Relaxed surfaces of Mg2HgCdS4 (I-42m)

Miller indices refer to the conventional cell with roughly a = 5.8 Å, c = 11.6 Å. A slab's termination, or an adsorbate's site, needn't be the most stable one. Unless it was free, the lattice is the bulk crystal's, which may come from another functional.

A (001) slab (6 Cd, 6 Hg, 12 Mg and 24 S atoms), relaxed in r2SCAN with the first 28 atoms held:
48
Lattice="8.2008 0 0 0 8.2008 0 0 0 31.5927" pbc="T T F"
S 2.067 0 11.405
S 6.134 0 11.405
S 2.033 4.1 11.405
S 6.167 4.1 11.405
Hg 0 0 12.928
Cd 4.1 0 12.928
Cd 0 4.1 12.928
Hg 4.1 4.1 12.928
S 4.1 2.033 14.45
S 0 2.067 14.45
S 0 6.134 14.45
S 4.1 6.167 14.45
Mg 2.05 2.05 15.796
Mg 6.151 2.05 15.796
Mg 2.05 6.151 15.796
Mg 6.151 6.151 15.796
S 2.033 0 17.143
S 6.167 0 17.143
S 2.067 4.1 17.143
S 6.134 4.1 17.143
Cd 0 0 18.665
Hg 4.1 0 18.665
Hg 0 4.1 18.665
Cd 4.1 4.1 18.665
S 0 2.033 20.187
S 4.1 2.067 20.187
S 4.1 6.134 20.187
S 0 6.167 20.187
Cd 0 0 8.427
Hg 4.1 0 8.459
S 4.1 2.304 8.648
S 4.1 5.897 8.648
S 0 2.3 8.662
S 0 5.9 8.662
Mg 2.046 2.133 10.032
Mg 6.155 2.133 10.032
Mg 2.046 6.068 10.032
Mg 6.155 6.068 10.032
Mg 2.008 2.049 21.556
Mg 6.193 2.049 21.556
Mg 2.008 6.152 21.556
Mg 6.193 6.152 21.556
S 1.072 0 22.834
S 7.129 0 22.834
S 2.293 4.1 22.92
S 5.907 4.1 22.92
Cd 0 4.1 23.314
Hg 4.1 4.1 26.21
